Relaxed surfaces of Ta3Ru4O14 (P42/mnm)

Miller indices refer to the conventional cell with roughly a = 4.7 Å, c = 20.9 Å. A slab's termination, or an adsorbate's site, needn't be the most stable one. Unless it was free, the lattice is the bulk crystal's, which may come from another functional.

A (102) slab (84 O, 24 Ru and 18 Ta atoms), relaxed in r2SCAN:
126
Lattice="4.7333 0 0 0 22.8179 0 0 0 27.6556" pbc="T T F"
O 0.426 2.527 7.112
Ru 4.602 0.68 7.645
O 0.425 14.857 7.554
O 1.604 20.125 7.582
O 3.656 21.935 7.756
O 1.864 9.796 7.853
O 3.619 11.964 8.028
Ru 2.243 18.415 8.006
O 3.266 16.897 8.135
O 0.824 5.133 8.394
O 3.486 6.921 8.45
Ta 4.634 13.428 8.545
Ta 0.163 3.444 8.724
O 1.3 0.166 8.805
O 3.571 1.816 8.941
Ta 2.434 8.416 8.875
Ru 2.396 21.252 8.924
Ru 4.562 16.245 9.245
O 0.881 17.914 9.218
O 3.327 19.515 9.28
Ru 2.502 11.176 9.531
O 1.426 12.924 9.528
O 3.57 14.499 9.658
O 0.934 7.854 9.839
Ru 4.603 6.124 9.879
O 3.525 9.541 9.92
O 1.375 2.77 9.978
O 3.625 4.401 9.991
Ta 2.363 0.954 10.291
O 0.996 20.607 10.266
O 3.366 22.198 10.524
O 1.243 15.566 10.596
Ta 4.715 18.991 10.703
O 3.742 17.225 10.816
O 1.142 10.644 10.956
O 3.39 12.258 11.09
Ta 2.255 14.034 11.125
O 1.26 5.569 11.209
O 3.656 7.174 11.349
Ru 0.036 8.925 11.31
Ru 2.363 3.868 11.424
O 0.95 0.544 11.606
O 3.342 2.029 11.693
Ru 4.722 21.516 11.794
O 1.361 18.355 11.961
Ru 2.324 16.57 12.118
O 3.674 19.83 12.121
O 0.93 13.223 12.246
Ta 0.032 11.395 12.372
O 3.356 14.846 12.445
O 1.341 8.175 12.509
O 1.032 3.183 12.697
Ta 2.316 6.428 12.717
O 3.681 9.83 12.721
O 3.368 4.781 12.911
Ta 0.012 1.591 13.112
O 1.311 21.052 13.13
O 3.74 22.583 13.295
O 0.967 16.07 13.503
Ru 2.338 19.336 13.461
O 3.318 17.553 13.623
Ru 4.707 14.304 13.734
O 1.351 10.979 13.785
Ru 2.34 9.119 13.919
O 3.718 12.444 13.867
O 0.951 5.872 14.03
Ru 4.704 4.089 14.191
O 3.335 7.354 14.151
O 1.373 0.841 14.358
O 3.678 2.373 14.523
Ta 2.379 21.834 14.541
O 1.002 18.644 14.741
O 1.315 13.594 14.931
Ta 4.682 16.999 14.938
O 3.399 20.242 14.956
O 3.709 15.25 15.144
O 0.989 8.578 15.209
Ta 2.399 12.029 15.28
O 3.297 10.201 15.406
O 1.307 3.595 15.532
Ru 4.692 6.854 15.536
O 3.728 5.069 15.692
Ru 2.356 1.908 15.859
O 3.316 0.063 16.047
O 0.976 21.395 15.96
Ru 4.73 19.556 16.229
Ru 2.403 14.5 16.343
O 1.29 16.25 16.304
O 3.625 17.855 16.445
Ta 4.622 9.39 16.528
O 1.024 11.166 16.563
O 3.509 12.78 16.696
O 1.375 6.199 16.838
Ta 2.348 4.433 16.95
O 0.999 1.226 17.129
O 3.61 7.858 17.058
O 3.363 2.817 17.386
Ta 4.73 22.47 17.361
O 1.158 13.884 17.732
O 1.258 19.023 17.662
O 3.742 20.654 17.675
O 3.3 15.571 17.814
Ru 2.236 17.3 17.775
O 1.203 8.925 17.996
O 3.792 10.501 18.124
Ru 0.136 12.249 18.121
O 0.961 3.909 18.373
O 3.248 5.51 18.435
Ru 2.195 7.18 18.409
Ru 0.029 2.173 18.729
O 1.204 21.608 18.712
O 3.667 0.44 18.848
Ta 0.067 15.008 18.777
Ta 2.53 19.981 18.929
Ta 2.267 9.997 19.108
O 1.119 16.503 19.204
O 3.19 18.291 19.26
O 0.899 6.527 19.519
Ru 4.61 5.009 19.647
O 1.253 11.461 19.625
O 4.23 13.627 19.798
O 1.29 1.489 19.898
Ru 2.236 22.744 20.008
O 3.971 3.299 20.071
O 2.792 8.567 20.1
O 2.793 20.897 20.54
